Relaxed surfaces of Ca3La2Sb3O14 (C2/m)

Miller indices refer to the conventional cell with roughly a = 13.1 Å, b = 7.6 Å, c = 7.5 Å, beta = 124.9°. A slab's termination, or an adsorbate's site, needn't be the most stable one. Unless it was free, the lattice is the bulk crystal's, which may come from another functional.

A (001) slab (6 Ca, 4 La, 28 O and 6 Sb atoms, net moment 1.9 μB), relaxed in RPBE with the first 18 atoms held:
44
Lattice="7.6571 0 0 -3.7733 6.6628 0 0 0 26.7586" pbc="T T F"
O 0.192 1.984 11.534
O 2.252 5.518 11.534
O -2.514 5.929 11.514
Sb 1.884 1.133 12.096
Ca 5.713 1.133 12.096
Ca -0.002 4.465 12.096
Sb 3.826 4.465 12.096
O 3.576 0.282 12.658
O 2.51 3.001 12.678
O 5.401 3.412 12.658
O 1.345 1.004 14.08
O 3.673 4.998 14.08
O 6.037 0.945 14.39
O 0.012 4.456 14.478
La 3.77 0.034 15.226
Sb 7.598 0.034 15.226
Ca 1.883 3.366 15.226
La 5.712 3.366 15.226
O 3.778 0.41 7.987
O 5.389 3.174 7.987
O 2.274 3.138 8.076
O 0 0 8.378
Sb 3.832 2.23 8.907
La 0.087 2.191 9.001
La 2.02 5.508 9.001
Ca -1.898 5.57 9.079
O 0.012 4.456 9.695
O 5.387 1.323 9.82
O 2.416 1.296 10.116
O 3.946 3.922 10.116
O 3.803 2.246 16.139
O -2.339 5.827 16.241
O 0.015 1.794 16.339
O 2.33 5.766 16.339
O 1.307 3.701 17.745
Sb 0.023 2.186 18.283
Sb 1.993 5.566 18.283
Ca 3.731 2.288 18.433
O -1.511 3.374 18.371
O 0.204 6.315 18.371
Ca -2.029 5.646 18.59
O 6.411 0.726 18.858
O 1.56 1.313 19.067
O 3.51 4.659 19.067

A (001) slab with O added as an adsorbate (6 Ca, 4 La, 29 O and 6 Sb atoms, net moment 1.9 μB), relaxed in RPBE with the first 32 atoms held:
45
Lattice="7.6571 0 0 -3.7733 6.6628 0 0 0 26.7586" pbc="T T F"
O 1.56 1.313 6.441
O 3.51 4.659 6.441
O 6.411 0.726 6.65
Ca -2.029 5.646 6.919
Ca 3.731 2.288 7.076
O -1.511 3.374 7.137
O 0.204 6.315 7.137
Sb 0.023 2.186 7.225
Sb 1.993 5.566 7.225
O 1.307 3.701 7.764
O 0.015 1.794 9.169
O 2.33 5.766 9.169
O -2.339 5.827 9.268
O 3.803 2.246 9.369
La 3.77 0.034 10.282
Sb 7.598 0.034 10.282
Ca 1.883 3.366 10.282
La 5.712 3.366 10.282
O 0.012 4.456 11.03
O 6.037 0.945 11.119
O 1.345 1.004 11.428
O 3.673 4.998 11.428
O 2.51 3.001 12.83
O 3.576 0.282 12.85
O 5.401 3.412 12.85
Sb 1.884 1.133 13.413
Ca 5.713 1.133 13.413
Ca -0.002 4.465 13.413
Sb 3.826 4.465 13.413
O 0.192 1.984 13.975
O 2.252 5.518 13.975
O -2.514 5.929 13.995
O 2.448 1.213 15.416
O 4.035 3.935 15.416
O 5.396 1.318 15.678
O -0.091 4.517 15.728
Ca -2.052 5.659 16.337
La 0.019 2.176 16.645
Sb 3.813 2.241 16.567
La 2 5.574 16.645
O 7.636 0.012 17.23
O -0.225 4.595 17.198
O 2.248 3.153 17.347
O 3.993 0.626 17.754
O 5.307 2.88 17.754

A (001) slab with O added as an adsorbate (6 Ca, 4 La, 29 O and 6 Sb atoms, net moment 1.9 μB), relaxed in RPBE with the first 30 atoms held:
45
Lattice="7.6571 0 0 -3.7733 6.6628 0 0 0 26.7586" pbc="T T F"
O 3.778 0.41 6.737
O 5.389 3.174 6.737
O 2.274 3.138 6.826
O 0 0 7.128
Sb 3.832 2.23 7.657
La 0.087 2.191 7.751
La 2.02 5.508 7.751
Ca -1.898 5.57 7.829
O 0.012 4.456 8.445
O 5.387 1.323 8.57
O 2.416 1.296 8.866
O 3.946 3.922 8.866
O 0.192 1.984 10.284
O 2.252 5.518 10.284
O -2.514 5.929 10.264
Sb 1.884 1.133 10.846
Ca 5.713 1.133 10.846
Ca -0.002 4.465 10.846
Sb 3.826 4.465 10.846
O 3.576 0.282 11.408
O 2.51 3.001 11.428
O 5.401 3.412 11.408
O 1.345 1.004 12.83
O 3.673 4.998 12.83
O 6.037 0.945 13.14
O 0.012 4.456 13.228
La 3.77 0.034 13.976
Sb 7.598 0.034 13.976
Ca 1.883 3.366 13.976
La 5.712 3.366 13.976
O 3.785 2.248 14.875
O -2.343 5.832 14.995
O 0.015 1.78 15.119
O 2.331 5.74 15.081
O 1.262 3.684 16.479
O -1.749 3.348 16.786
Sb 1.982 5.572 17.019
O 0.209 6.34 17.045
Sb 0.085 2.145 17.082
Ca 3.686 2.264 17.169
Ca -2.014 5.629 17.389
O 6.424 0.742 17.594
O 1.617 1.262 17.836
O 3.464 4.664 17.835
O -1.07 3.45 18.196

A (001) slab with O added as an adsorbate (6 Ca, 4 La, 29 O and 6 Sb atoms), relaxed in RPBE with the first 32 atoms held:
45
Lattice="7.6571 0 0 -3.7733 6.6628 0 0 0 26.7586" pbc="T T F"
O 1.56 1.313 6.441
O 3.51 4.659 6.441
O 6.411 0.726 6.65
Ca -2.029 5.646 6.919
Ca 3.731 2.288 7.076
O -1.511 3.374 7.137
O 0.204 6.315 7.137
Sb 0.023 2.186 7.225
Sb 1.993 5.566 7.225
O 1.307 3.701 7.764
O 0.015 1.794 9.169
O 2.33 5.766 9.169
O -2.339 5.827 9.268
O 3.803 2.246 9.369
La 3.77 0.034 10.282
Sb 7.598 0.034 10.282
Ca 1.883 3.366 10.282
La 5.712 3.366 10.282
O 0.012 4.456 11.03
O 6.037 0.945 11.119
O 1.345 1.004 11.428
O 3.673 4.998 11.428
O 2.51 3.001 12.83
O 3.576 0.282 12.85
O 5.401 3.412 12.85
Sb 1.884 1.133 13.413
Ca 5.713 1.133 13.413
Ca -0.002 4.465 13.413
Sb 3.826 4.465 13.413
O 0.192 1.984 13.975
O 2.252 5.518 13.975
O -2.514 5.929 13.995
O 2.416 1.189 15.443
O 4.04 3.974 15.443
O 5.301 1.374 15.639
O -0.102 4.523 15.889
Ca -2.023 5.642 16.264
La 0.014 2.215 16.516
Sb 3.766 2.268 16.5
La 1.964 5.559 16.516
O 7.617 0.023 17.088
O 2.215 3.172 17.318
O 4.051 0.749 17.987
O 5.228 2.769 17.987
O 4.776 1.679 18.875

A (001) slab with CO added as an adsorbate (1 C, 6 Ca, 4 La, 29 O and 6 Sb atoms, net moment 1.9 μB), relaxed in RPBE with the first 30 atoms held:
46
Lattice="7.6571 0 0 -3.7733 6.6628 0 0 0 26.7586" pbc="T T F"
O 3.778 0.41 6.737
O 5.389 3.174 6.737
O 2.274 3.138 6.826
O 0 0 7.128
Sb 3.832 2.23 7.657
La 0.087 2.191 7.751
La 2.02 5.508 7.751
Ca -1.898 5.57 7.829
O 0.012 4.456 8.445
O 5.387 1.323 8.57
O 2.416 1.296 8.866
O 3.946 3.922 8.866
O 0.192 1.984 10.284
O 2.252 5.518 10.284
O -2.514 5.929 10.264
Sb 1.884 1.133 10.846
Ca 5.713 1.133 10.846
Ca -0.002 4.465 10.846
Sb 3.826 4.465 10.846
O 3.576 0.282 11.408
O 2.51 3.001 11.428
O 5.401 3.412 11.408
O 1.345 1.004 12.83
O 3.673 4.998 12.83
O 6.037 0.945 13.14
O 0.012 4.456 13.228
La 3.77 0.034 13.976
Sb 7.598 0.034 13.976
Ca 1.883 3.366 13.976
La 5.712 3.366 13.976
O 3.809 2.243 14.892
O -2.339 5.827 14.99
O 0.017 1.794 15.089
O 2.331 5.764 15.089
O 1.317 3.695 16.501
Sb 0.021 2.188 17.032
Sb 1.99 5.566 17.031
O -1.504 3.385 17.125
O 0.198 6.303 17.125
Ca 3.745 2.281 17.215
Ca -2.033 5.648 17.327
O 6.389 0.739 17.598
O 1.543 1.306 17.831
O 3.508 4.676 17.831
C 4.166 1.998 20.161
O 4.312 1.877 21.283

A (001) slab with CO added as an adsorbate (1 C, 6 Ca, 4 La, 29 O and 6 Sb atoms, net moment 1.9 μB), relaxed in RPBE with the first 32 atoms held:
46
Lattice="7.6571 0 0 -3.7733 6.6628 0 0 0 26.7586" pbc="T T F"
O 1.56 1.313 6.441
O 3.51 4.659 6.441
O 6.411 0.726 6.65
Ca -2.029 5.646 6.919
Ca 3.731 2.288 7.076
O -1.511 3.374 7.137
O 0.204 6.315 7.137
Sb 0.023 2.186 7.225
Sb 1.993 5.566 7.225
O 1.307 3.701 7.764
O 0.015 1.794 9.169
O 2.33 5.766 9.169
O -2.339 5.827 9.268
O 3.803 2.246 9.369
La 3.77 0.034 10.282
Sb 7.598 0.034 10.282
Ca 1.883 3.366 10.282
La 5.712 3.366 10.282
O 0.012 4.456 11.03
O 6.037 0.945 11.119
O 1.345 1.004 11.428
O 3.673 4.998 11.428
O 2.51 3.001 12.83
O 3.576 0.282 12.85
O 5.401 3.412 12.85
Sb 1.884 1.133 13.413
Ca 5.713 1.133 13.413
Ca -0.002 4.465 13.413
Sb 3.826 4.465 13.413
O 0.192 1.984 13.975
O 2.252 5.518 13.975
O -2.514 5.929 13.995
O 2.415 1.279 15.377
O 3.946 3.909 15.411
O 5.445 1.413 15.716
O 0.018 4.446 15.816
Ca -1.9 5.572 16.376
La 0.124 2.184 16.492
Sb 3.793 2.196 16.602
La 2 5.52 16.569
O -3.757 6.652 17.128
O 3.694 0.359 17.462
O 2.279 3.129 17.458
O 5.428 2.934 17.564
C 1.862 5.65 19.793
O 1.892 5.796 20.921

A (001) slab with CO added as an adsorbate (1 C, 6 Ca, 4 La, 29 O and 6 Sb atoms, net moment 1.9 μB), relaxed in RPBE with the first 32 atoms held:
46
Lattice="7.6571 0 0 -3.7733 6.6628 0 0 0 26.7586" pbc="T T F"
O 1.56 1.313 6.441
O 3.51 4.659 6.441
O 6.411 0.726 6.65
Ca -2.029 5.646 6.919
Ca 3.731 2.288 7.076
O -1.511 3.374 7.137
O 0.204 6.315 7.137
Sb 0.023 2.186 7.225
Sb 1.993 5.566 7.225
O 1.307 3.701 7.764
O 0.015 1.794 9.169
O 2.33 5.766 9.169
O -2.339 5.827 9.268
O 3.803 2.246 9.369
La 3.77 0.034 10.282
Sb 7.598 0.034 10.282
Ca 1.883 3.366 10.282
La 5.712 3.366 10.282
O 0.012 4.456 11.03
O 6.037 0.945 11.119
O 1.345 1.004 11.428
O 3.673 4.998 11.428
O 2.51 3.001 12.83
O 3.576 0.282 12.85
O 5.401 3.412 12.85
Sb 1.884 1.133 13.413
Ca 5.713 1.133 13.413
Ca -0.002 4.465 13.413
Sb 3.826 4.465 13.413
O 0.192 1.984 13.975
O 2.252 5.518 13.975
O -2.514 5.929 13.995
O 2.416 1.295 15.392
O 3.947 3.922 15.392
O 5.389 1.322 15.686
O 0.009 4.458 15.809
Ca -1.901 5.571 16.431
La 0.079 2.196 16.513
La 2.012 5.511 16.513
Sb 3.834 2.229 16.598
O 7.653 0.003 17.14
O 2.276 3.137 17.429
O 3.774 0.413 17.521
O 5.385 3.175 17.521
C -0.054 4.495 20.191
O -0.3 4.638 21.294

A (001) slab with CO added as an adsorbate (1 C, 6 Ca, 4 La, 29 O and 6 Sb atoms), relaxed in RPBE with the first 32 atoms held:
46
Lattice="7.6571 0 0 -3.7733 6.6628 0 0 0 26.7586" pbc="T T F"
O 1.56 1.313 6.441
O 3.51 4.659 6.441
O 6.411 0.726 6.65
Ca -2.029 5.646 6.919
Ca 3.731 2.288 7.076
O -1.511 3.374 7.137
O 0.204 6.315 7.137
Sb 0.023 2.186 7.225
Sb 1.993 5.566 7.225
O 1.307 3.701 7.764
O 0.015 1.794 9.169
O 2.33 5.766 9.169
O -2.339 5.827 9.268
O 3.803 2.246 9.369
La 3.77 0.034 10.282
Sb 7.598 0.034 10.282
Ca 1.883 3.366 10.282
La 5.712 3.366 10.282
O 0.012 4.456 11.03
O 6.037 0.945 11.119
O 1.345 1.004 11.428
O 3.673 4.998 11.428
O 2.51 3.001 12.83
O 3.576 0.282 12.85
O 5.401 3.412 12.85
Sb 1.884 1.133 13.413
Ca 5.713 1.133 13.413
Ca -0.002 4.465 13.413
Sb 3.826 4.465 13.413
O 0.192 1.984 13.975
O 2.252 5.518 13.975
O -2.514 5.929 13.995
O 2.415 1.19 15.438
O 4.04 3.976 15.439
O 5.304 1.372 15.669
O -0.094 4.517 15.865
Ca -2.009 5.634 16.277
La 0.033 2.217 16.511
Sb 3.757 2.273 16.493
La 1.969 5.542 16.511
O 7.617 0.024 17.043
O 2.207 3.178 17.292
O 3.979 0.833 18.032
O 5.122 2.78 18.035
C 4.911 1.595 18.712
O 5.499 1.246 19.71

A (001) slab with C added as an adsorbate (1 C, 6 Ca, 4 La, 28 O and 6 Sb atoms), relaxed in RPBE with the first 32 atoms held:
45
Lattice="7.6571 0 0 -3.7733 6.6628 0 0 0 26.7586" pbc="T T F"
O 1.56 1.313 6.441
O 3.51 4.659 6.441
O 6.411 0.726 6.65
Ca -2.029 5.646 6.919
Ca 3.731 2.288 7.076
O -1.511 3.374 7.137
O 0.204 6.315 7.137
Sb 0.023 2.186 7.225
Sb 1.993 5.566 7.225
O 1.307 3.701 7.764
O 0.015 1.794 9.169
O 2.33 5.766 9.169
O -2.339 5.827 9.268
O 3.803 2.246 9.369
La 3.77 0.034 10.282
Sb 7.598 0.034 10.282
Ca 1.883 3.366 10.282
La 5.712 3.366 10.282
O 0.012 4.456 11.03
O 6.037 0.945 11.119
O 1.345 1.004 11.428
O 3.673 4.998 11.428
O 2.51 3.001 12.83
O 3.576 0.282 12.85
O 5.401 3.412 12.85
Sb 1.884 1.133 13.413
Ca 5.713 1.133 13.413
Ca -0.002 4.465 13.413
Sb 3.826 4.465 13.413
O 0.192 1.984 13.975
O 2.252 5.518 13.975
O -2.514 5.929 13.995
O 2.457 1.178 15.428
O 4.07 3.944 15.428
O 5.48 1.269 15.769
O -0.236 4.601 16.215
Ca -2.162 5.724 16.202
La 0.052 2.085 16.554
La 2.095 5.59 16.554
Sb 3.748 2.279 16.66
O 1.995 3.3 17.182
O -3.744 6.646 17.32
C -0.378 4.684 17.633
O -1.043 3.748 18.165
O 0.108 5.723 18.165

A (001) slab with N added as an adsorbate (6 Ca, 4 La, 1 N, 28 O and 6 Sb atoms, net moment 2.9 μB), relaxed in RPBE with the first 30 atoms held:
45
Lattice="7.6571 0 0 -3.7733 6.6628 0 0 0 26.7586" pbc="T T F"
O 3.778 0.41 6.737
O 5.389 3.174 6.737
O 2.274 3.138 6.826
O 0 0 7.128
Sb 3.832 2.23 7.657
La 0.087 2.191 7.751
La 2.02 5.508 7.751
Ca -1.898 5.57 7.829
O 0.012 4.456 8.445
O 5.387 1.323 8.57
O 2.416 1.296 8.866
O 3.946 3.922 8.866
O 0.192 1.984 10.284
O 2.252 5.518 10.284
O -2.514 5.929 10.264
Sb 1.884 1.133 10.846
Ca 5.713 1.133 10.846
Ca -0.002 4.465 10.846
Sb 3.826 4.465 10.846
O 3.576 0.282 11.408
O 2.51 3.001 11.428
O 5.401 3.412 11.408
O 1.345 1.004 12.83
O 3.673 4.998 12.83
O 6.037 0.945 13.14
O 0.012 4.456 13.228
La 3.77 0.034 13.976
Sb 7.598 0.034 13.976
Ca 1.883 3.366 13.976
La 5.712 3.366 13.976
O 3.824 2.28 14.876
O -2.396 5.796 15.028
O 0.03 1.795 15.101
O 2.312 5.791 15.138
O 1.295 3.722 16.374
O -0.154 6.533 16.611
Sb 0.14 2.175 17.054
Sb 2.225 5.38 17.083
Ca 3.81 2.268 17.187
O -1.471 3.196 17.298
Ca -2.2 5.775 17.506
O 7.041 0.369 17.58
N 0.404 6.21 17.786
O 3.651 4.396 17.889
O 1.703 1.508 17.965

A (001) slab with N added as an adsorbate (6 Ca, 4 La, 1 N, 28 O and 6 Sb atoms, net moment 0.9 μB), relaxed in RPBE with the first 30 atoms held:
45
Lattice="7.6571 0 0 -3.7733 6.6628 0 0 0 26.7586" pbc="T T F"
O 3.778 0.41 6.737
O 5.389 3.174 6.737
O 2.274 3.138 6.826
O 0 0 7.128
Sb 3.832 2.23 7.657
La 0.087 2.191 7.751
La 2.02 5.508 7.751
Ca -1.898 5.57 7.829
O 0.012 4.456 8.445
O 5.387 1.323 8.57
O 2.416 1.296 8.866
O 3.946 3.922 8.866
O 0.192 1.984 10.284
O 2.252 5.518 10.284
O -2.514 5.929 10.264
Sb 1.884 1.133 10.846
Ca 5.713 1.133 10.846
Ca -0.002 4.465 10.846
Sb 3.826 4.465 10.846
O 3.576 0.282 11.408
O 2.51 3.001 11.428
O 5.401 3.412 11.408
O 1.345 1.004 12.83
O 3.673 4.998 12.83
O 6.037 0.945 13.14
O 0.012 4.456 13.228
La 3.77 0.034 13.976
Sb 7.598 0.034 13.976
Ca 1.883 3.366 13.976
La 5.712 3.366 13.976
O 3.8 2.285 14.842
O -2.388 5.801 15.017
O 0.048 1.793 15.088
O 2.327 5.767 15.148
O 1.456 3.628 16.473
O -0.105 6.646 16.648
Sb 0.064 2.178 17.034
Ca 3.647 2.348 17.13
O -1.448 3.375 17.066
Sb 2.205 5.441 17.106
Ca -2.08 5.657 17.429
O 6.53 0.646 17.583
N 0.302 6.019 17.772
O 1.547 1.357 17.945
O 3.668 4.536 17.937

A (001) slab with N added as an adsorbate (6 Ca, 4 La, 1 N, 28 O and 6 Sb atoms, net moment 0.9 μB), relaxed in RPBE with the first 32 atoms held:
45
Lattice="7.6571 0 0 -3.7733 6.6628 0 0 0 26.7586" pbc="T T F"
O 1.56 1.313 6.441
O 3.51 4.659 6.441
O 6.411 0.726 6.65
Ca -2.029 5.646 6.919
Ca 3.731 2.288 7.076
O -1.511 3.374 7.137
O 0.204 6.315 7.137
Sb 0.023 2.186 7.225
Sb 1.993 5.566 7.225
O 1.307 3.701 7.764
O 0.015 1.794 9.169
O 2.33 5.766 9.169
O -2.339 5.827 9.268
O 3.803 2.246 9.369
La 3.77 0.034 10.282
Sb 7.598 0.034 10.282
Ca 1.883 3.366 10.282
La 5.712 3.366 10.282
O 0.012 4.456 11.03
O 6.037 0.945 11.119
O 1.345 1.004 11.428
O 3.673 4.998 11.428
O 2.51 3.001 12.83
O 3.576 0.282 12.85
O 5.401 3.412 12.85
Sb 1.884 1.133 13.413
Ca 5.713 1.133 13.413
Ca -0.002 4.465 13.413
Sb 3.826 4.465 13.413
O 0.192 1.984 13.975
O 2.252 5.518 13.975
O -2.514 5.929 13.995
O 2.413 1.192 15.46
O 4.036 3.976 15.46
O 5.308 1.369 15.69
O -0.091 4.517 15.892
Ca -2.012 5.636 16.251
La 0.035 2.209 16.499
Sb 3.751 2.277 16.502
La 1.979 5.544 16.499
O 7.633 0.014 17.071
O 2.201 3.18 17.32
O 4.034 0.827 18.091
O 5.152 2.745 18.091
N 4.98 1.56 18.771

A (001) slab with H added as an adsorbate (6 Ca, 1 H, 4 La, 28 O and 6 Sb atoms, net moment 0.9 μB), relaxed in RPBE with the first 32 atoms held:
45
Lattice="7.6571 0 0 -3.7733 6.6628 0 0 0 26.7586" pbc="T T F"
O 1.56 1.313 6.441
O 3.51 4.659 6.441
O 6.411 0.726 6.65
Ca -2.029 5.646 6.919
Ca 3.731 2.288 7.076
O -1.511 3.374 7.137
O 0.204 6.315 7.137
Sb 0.023 2.186 7.225
Sb 1.993 5.566 7.225
O 1.307 3.701 7.764
O 0.015 1.794 9.169
O 2.33 5.766 9.169
O -2.339 5.827 9.268
O 3.803 2.246 9.369
La 3.77 0.034 10.282
Sb 7.598 0.034 10.282
Ca 1.883 3.366 10.282
La 5.712 3.366 10.282
O 0.012 4.456 11.03
O 6.037 0.945 11.119
O 1.345 1.004 11.428
O 3.673 4.998 11.428
O 2.51 3.001 12.83
O 3.576 0.282 12.85
O 5.401 3.412 12.85
Sb 1.884 1.133 13.413
Ca 5.713 1.133 13.413
Ca -0.002 4.465 13.413
Sb 3.826 4.465 13.413
O 0.192 1.984 13.975
O 2.252 5.518 13.975
O -2.514 5.929 13.995
O 2.401 1.293 15.383
O 3.986 3.922 15.413
O 5.411 1.383 15.704
O -0.002 4.461 15.817
Ca -1.868 5.66 16.386
La 0.102 2.203 16.468
La 2.018 5.533 16.495
Sb 3.82 2.22 16.581
O 0.008 0.021 17.14
O 2.276 3.146 17.427
O 3.797 0.447 17.546
O 5.297 3.234 17.745
H 5.011 3.274 18.674

A (110) slab (6 Ca, 4 La, 28 O and 6 Sb atoms, net moment 1.8 μB), relaxed in r2SCAN with the first 17 atoms held:
44
Lattice="7.4949 0 0 3.7277 6.5239 0 0 0 27.9287" pbc="T T F"
Sb 3.747 2.193 12.045
Ca 7.495 2.193 12.045
La 5.611 5.455 12.045
Sb 9.359 5.455 12.045
O 4.267 0.322 12.565
O 5.439 2.992 12.614
O 10.868 6.502 12.672
O 9.088 4.863 13.945
O 3.228 2.315 13.984
O 7.85 2.326 14.343
O 5.651 5.462 14.372
Ca 0 0 15.127
Ca 3.747 0 15.127
Sb 1.864 3.262 15.127
La 5.611 3.262 15.127
O 5.572 1.062 15.882
O 3.373 4.198 15.911
O 7.225 0.163 8.044
O 4.21 0.362 8.022
O 1.995 3.33 8.275
La 1.942 1.189 8.859
Sb 5.736 1.004 8.983
Ca 3.672 4.544 9.124
Ca 7.704 4.535 9.136
O 7.028 2.304 9.594
O 5.672 5.499 9.594
O 4.335 2.064 10.061
O 9.531 5.965 10.142
O 2.064 1.423 11.38
O 7.848 4.392 11.444
O 3.25 4.075 11.491
O 7.947 4.221 16.188
O 2.091 1.638 16.275
O 0.277 0.047 17.525
O 6.991 6.216 17.611
O 5.772 3.616 17.856
Sb 7.547 4.347 18.062
Sb 1.869 1.09 18.164
La 5.582 1.067 18.19
Ca 3.704 4.407 18.323
O 7.975 2.498 18.622
O 3.399 2.103 18.78
O 9.078 5.165 18.848
O 4.929 6.405 19.586

A (001) slab (6 Ca, 4 La, 28 O and 6 Sb atoms, net moment 2 μB), relaxed in r2SCAN with the first 18 atoms held:
44
Lattice="7.5138 0 0 -3.7059 6.5363 0 0 0 26.5493" pbc="T T F"
O -2.488 5.827 11.439
O 0.207 1.956 11.479
O 2.209 5.391 11.479
Sb 1.865 1.102 12.016
Ca 5.622 1.102 12.016
Ca 0.012 4.37 12.016
Sb 3.769 4.37 12.016
O 3.524 0.248 12.552
O 2.513 2.913 12.593
O 5.33 3.349 12.552
O 1.335 0.968 13.956
O 3.624 4.898 13.956
O 5.949 0.912 14.262
O 0.045 4.351 14.338
La 3.725 0.019 15.084
Sb 7.482 0.019 15.084
Ca 1.872 3.287 15.084
La 5.629 3.287 15.084
O 3.754 0.414 7.964
O 2.256 3.063 8.026
O 5.299 3.067 7.964
O -3.649 6.503 8.355
Sb 3.732 2.203 8.912
La 0.118 2.136 8.979
La 2.009 5.38 8.979
Ca -1.849 5.455 9.129
O 5.28 1.302 9.726
O 0.016 4.368 9.674
O 2.396 1.263 10.075
O 3.89 3.829 10.075
O 3.733 2.203 16.003
O -2.282 5.707 16.09
O 0.048 1.733 16.168
O 2.324 5.64 16.168
O 1.254 3.647 17.522
Sb 0.049 2.141 18.065
O -1.478 3.289 18.135
Sb 1.97 5.437 18.065
O 0.218 6.2 18.135
Ca 3.73 2.205 18.25
Ca -1.986 5.534 18.378
O 6.348 0.679 18.609
O 1.563 1.3 18.841
O 3.448 4.535 18.841

A (111) slab (9 Ca, 6 La, 42 O and 9 Sb atoms, net moment 1 μB), relaxed in r2SCAN with the first 30 atoms held:
66
Lattice="7.5138 0 0 0.0895 10.6484 0 0 0 26.9465" pbc="T T F"
O 1.424 6.785 11.587
O 2.603 9.16 11.593
O 6.038 6.563 11.804
O 5.42 9.54 11.811
Ca 0.012 0.035 11.961
Sb 3.769 0.035 11.961
Sb 0.057 5.359 11.961
La 3.814 5.359 11.961
O 2.209 1.179 12.111
O 1.59 4.156 12.118
O 5.025 1.559 12.329
O 6.204 3.934 12.336
O 7.332 1.699 13.791
Ca 1.916 2.706 13.844
Sb 5.673 2.706 13.844
O 0.209 6.064 13.838
O 3.788 6.731 13.841
Ca 1.961 8.03 13.844
La 5.718 8.03 13.844
O 0.134 9.33 13.848
O 4.015 3.713 13.898
O 3.713 9.997 13.851
O 5.143 1.479 15.353
O 6.321 3.854 15.36
O 2.243 1.256 15.571
O 1.624 4.233 15.578
La 0.019 0.053 15.728
Sb 3.776 0.053 15.728
Sb 0.063 5.377 15.728
Ca 3.82 5.377 15.728
O 1.518 4.21 7.782
O 5.957 5.824 7.843
O 2.332 1.174 7.872
O 5.382 1.354 7.947
O 5.342 9.395 8.247
La 7.591 10.632 8.246
Sb 3.902 0.129 8.307
Ca 3.653 5.44 8.302
Sb 0.171 5.369 8.353
O 1.296 6.889 8.536
O 2.532 9.371 8.664
O 3.846 3.992 9.937
O 7.518 1.324 9.98
O 3.615 7 9.956
O 0.258 8.995 10.037
O 3.91 0.811 10.13
La 1.977 2.595 10.059
O 7.38 4.553 10.065
Sb 1.984 8.08 10.081
Ca 5.661 8.078 10.081
Ca 5.616 2.562 10.202
O 2.398 9.284 15.86
O 6.027 6.555 15.954
O 1.429 6.851 16.013
O 5.399 9.493 15.973
Ca 5.84 3 17.386
Sb 2.13 8.108 17.372
La 1.788 2.937 17.51
O 0.046 1.584 17.575
O 3.778 3.759 17.569
O 7.496 4.612 17.575
O 3.575 6.935 17.715
Ca 5.646 8.01 17.661
O 3.542 0.189 17.759
O 0.425 8.735 17.906
O 3.6 9.465 18.256

A (20-1) slab (12 Ca, 8 La, 56 O and 12 Sb atoms, net moment 4 μB), relaxed in r2SCAN with the first 34 atoms held:
88
Lattice="7.5334 0 0 -0.0624 13.0841 0 0 0 27.8699" pbc="T T F"
O 3.365 6.327 11.863
O 7.1 12.869 11.863
Ca 1.874 1.088 12
Sb 5.641 1.088 12
Sb 3.742 4.359 12
Sb 7.508 4.359 12
Sb 1.843 7.63 12
Ca 5.609 7.63 12
Sb 3.711 10.901 12
Sb 7.477 10.901 12
O 4.119 2.391 12.138
O 0.321 8.933 12.138
O 7.143 2.402 12.284
O 5.628 5.012 12.284
O 3.345 8.945 12.284
O 1.83 11.554 12.284
O 5.585 0.944 13.935
O 0.129 4.448 13.947
O 3.589 4.382 13.935
O 1.787 7.486 13.935
O 7.324 10.924 13.935
O 3.865 10.991 13.947
O 1.867 1.084 14.242
O 5.603 7.626 14.242
Ca 3.748 2.176 15.058
La 7.515 2.176 15.058
Ca 1.849 5.447 15.058
La 5.616 5.447 15.058
La 3.717 8.718 15.058
Ca 7.483 8.718 15.058
La 1.818 11.989 15.058
Ca 5.584 11.989 15.058
O 5.629 3.268 15.873
O 1.831 9.81 15.873
O 5.506 5.511 7.919
O 3.78 2.209 8.052
O 0.014 8.791 8.057
O 1.839 5.436 8.205
O 5.629 12.039 8.226
Ca 5.499 3.363 8.887
La -0.014 6.606 8.89
La 3.89 0.164 9
La 1.997 3.317 9.013
La 5.767 9.863 8.987
Ca 1.722 9.702 9.07
Ca 3.661 6.396 9.215
Ca 7.297 13.017 9.403
O 1.73 1.004 9.677
O 5.467 7.654 9.739
O 3.478 10.778 10.025
O 5.73 1.337 10.06
O 7.295 4.197 10.05
O 3.914 4.318 10.079
O 1.959 7.79 10.057
O 0.169 10.896 10.064
O 1.859 3.716 11.698
O 0.356 6.309 11.683
O 5.598 10.293 11.662
O 4.105 12.849 11.665
O 7.3 12.939 16.14
O 3.58 6.51 16.164
O 5.655 9.909 16.221
O 1.906 3.445 16.298
O 0.113 6.572 16.337
O 3.859 12.948 16.361
O 0.368 1.891 17.923
O 5.575 5.893 17.994
Sb 3.703 6.505 18.046
O 1.747 12.372 18.007
Sb 7.433 13.053 18.016
O 3.444 1.983 18.113
Ca 5.601 3.233 18.143
Sb 5.62 9.836 18.096
Sb 1.878 3.271 18.206
Sb -0.011 6.512 18.243
Ca 1.798 9.802 18.174
O 4.173 8.445 18.276
Sb 3.722 13.079 18.266
O 7.105 8.568 18.359
O 5.725 0.607 18.502
O 0.328 4.553 18.455
O 3.364 4.649 18.496
O 1.918 7.208 18.464
O 4.12 11.027 18.518
O 7.055 11.15 18.551
O 1.837 2.884 20.118
O 3.458 0.066 20.153
O 7.236 6.664 20.171
